Relaxed point defects in Hf3InN (Cmcm)

Each is one defect in a periodic cell, named by the atoms that it adds and removes. Nearby atoms may have rearranged, and its site needn't be the most stable one. Unless it was free, the lattice is the bulk crystal's, which may come from another functional.

Cr in place of one Hf atom (CrHf35In12N12), relaxed in PBEsol:
60
Lattice="-9.9063 0 0 4.9531 5.841 8.997 0 23.3641 17.994" pbc="T T T"
N -6.599 0.012 0.011
N -3.299 0.012 0.011
In -4.949 2.895 2.249
Hf -6.617 4.397 4.16
Hf -3.281 4.396 4.16
Hf 0.004 4.413 4.25
N -8.244 5.842 4.514
N -4.949 5.821 4.498
N -1.654 5.842 4.514
Hf -4.949 5.445 6.754
Hf -1.649 5.441 6.762
Hf 1.657 5.441 6.762
In -4.949 8.836 6.813
Hf -3.296 7.27 8.673
Hf 0.004 7.284 8.662
Hf 3.304 7.27 8.673
N -6.59 11.665 8.993
N -3.308 11.665 8.992
N 0.004 11.654 9.002
Cr -4.949 10.525 9.235
Hf -8.232 10.22 9.305
Hf -1.667 10.221 9.305
In -3.426 8.799 11.179
In 3.434 8.799 11.18
Hf -6.551 12.014 11.229
Hf -3.347 12.014 11.228
Hf 0.004 12.05 11.243
In -4.949 14.554 11.247
In -8.237 14.535 11.257
In -1.661 14.535 11.257
Hf -6.598 16.109 13.171
Hf -3.3 16.109 13.171
Hf 0.004 16.106 13.165
N -4.949 17.532 13.506
Hf -4.949 13.105 13.817
Hf -1.642 13.094 13.83
Hf 1.65 13.094 13.83
In -3.282 14.639 15.728
In 3.29 14.639 15.728
Hf -4.949 17.122 15.749
Hf -1.623 17.115 15.759
Hf 1.632 17.116 15.758
In -4.949 20.466 15.788
Hf -3.278 18.926 17.684
Hf 0.004 18.911 17.681
Hf 3.286 18.926 17.684
N 0.004 23.368 18.007
Hf -8.246 21.945 18.322
Hf -1.653 21.945 18.322
Hf -4.949 21.954 18.354
Hf -6.628 23.818 20.248
Hf -3.27 23.818 20.248
Hf 0.004 23.734 20.254
N -3.296 23.37 22.495
N 3.305 23.37 22.495
Hf -4.949 24.797 22.812
Hf -1.643 24.806 22.807
Hf 1.652 24.806 22.807
In -3.303 26.321 24.748
In 3.311 26.321 24.748

Cr in place of one In atom (CrHf36In11N12, net moment 1.6 μB), relaxed in PBEsol:
60
Lattice="-9.9063 0 0 4.9531 5.841 8.997 0 23.3641 17.994" pbc="T T T"
In -8.259 2.882 2.249
In -4.953 2.876 2.249
In -1.647 2.882 2.249
Hf -6.607 4.425 4.162
Hf -3.3 4.425 4.162
Hf 0 4.412 4.195
Hf -4.953 5.455 6.733
Hf -1.651 5.449 6.752
Hf 1.651 5.449 6.752
Hf -3.293 7.254 8.67
Hf 0 7.256 8.679
Hf 3.293 7.254 8.67
N -4.953 5.85 8.985
N 0 11.693 9.011
Hf -8.253 10.266 9.334
Hf -4.953 10.253 9.3
Hf -1.653 10.266 9.334
Hf -6.531 12.148 11.246
Hf -3.375 12.148 11.246
Hf 0 12.117 11.246
Cr -4.953 14.504 11.246
In -8.199 14.55 11.246
In -1.707 14.55 11.246
Hf -6.527 16.048 13.089
Hf -3.379 16.048 13.089
Hf 0 16.082 13.151
N -3.31 11.696 13.49
N 0 11.693 13.482
N 3.31 11.696 13.49
N -8.25 17.5 13.485
N -4.953 17.532 13.508
N -1.657 17.5 13.485
Hf -4.953 13.176 13.726
Hf -1.654 13.112 13.827
Hf 1.654 13.112 13.827
In -3.308 14.648 15.746
In 0 14.641 15.743
In 3.308 14.648 15.746
Hf -1.651 17.131 15.74
Hf 1.651 17.131 15.74
Hf -4.953 17.137 15.759
Hf -3.3 18.953 17.662
Hf 3.3 18.953 17.662
Hf 0 19.017 17.764
N -1.643 17.537 17.999
N 1.643 17.537 17.999
N -6.61 23.341 18.004
N -3.296 23.341 18.004
Hf -4.953 21.923 18.338
Hf -1.574 21.889 18.401
Hf 1.574 21.889 18.401
Hf -6.612 23.743 20.243
Hf -3.294 23.743 20.243
Hf 0 23.759 20.243
Hf -4.953 24.78 22.811
Hf -1.66 24.777 22.82
Hf 1.66 24.777 22.82
In -3.308 26.33 24.74
In 0 26.324 24.743
In 3.308 26.33 24.74

Cr in place of one N atom (CrHf36In12N11), relaxed in PBEsol:
60
Lattice="-9.9063 0 0 4.9531 5.841 8.997 0 23.3641 17.994" pbc="T T T"
In -4.949 2.844 2.259
In -8.27 2.911 2.343
In -1.628 2.911 2.343
Hf -6.62 4.418 4.158
Hf -3.278 4.418 4.158
Hf 0.004 4.437 4.22
Hf -4.949 5.025 6.475
Hf -1.651 5.463 6.753
Hf 1.659 5.463 6.753
In -4.949 8.717 6.88
Cr -4.949 6.254 8.445
Hf 0.004 7.284 8.64
Hf -2.975 7.475 8.821
Hf 2.983 7.475 8.821
N -6.601 11.696 9.028
N -3.297 11.696 9.028
N 0.004 11.658 8.998
Hf -8.234 10.248 9.365
Hf -1.664 10.248 9.365
Hf -4.949 10.276 9.394
Hf 0.004 12.098 11.236
Hf -6.588 12.114 11.266
Hf -3.309 12.114 11.266
In -8.244 14.575 11.258
In -1.654 14.575 11.258
Hf -6.598 16.084 13.164
Hf -3.3 16.084 13.164
Hf 0.004 16.061 13.234
N 0.004 11.721 13.416
N -3.293 11.704 13.503
N 3.301 11.704 13.503
N -8.251 17.502 13.535
N -1.647 17.502 13.535
Hf -4.949 13.124 13.812
Hf -1.628 13.117 13.843
Hf 1.637 13.117 13.843
In -3.331 14.676 15.698
In 3.339 14.676 15.698
In -8.125 20.381 15.743
In -1.773 20.381 15.743
Hf -4.949 17.121 15.756
Hf -1.644 17.09 15.771
Hf 1.652 17.09 15.771
Hf 0.004 18.953 17.635
Hf -3.313 18.931 17.69
Hf 3.321 18.931 17.69
N -6.535 23.341 18.022
N -3.363 23.341 18.022
Hf -4.949 21.9 18.309
Hf -8.229 21.973 18.276
Hf -1.669 21.973 18.276
In 0.004 20.436 20.212
Hf 0.004 23.769 20.157
Hf -6.561 23.714 20.292
Hf -3.337 23.714 20.292
N 0.004 23.341 22.465
Hf -1.628 24.751 22.814
Hf 1.636 24.751 22.814
Hf -4.949 24.788 22.852
In 0.004 26.318 24.741
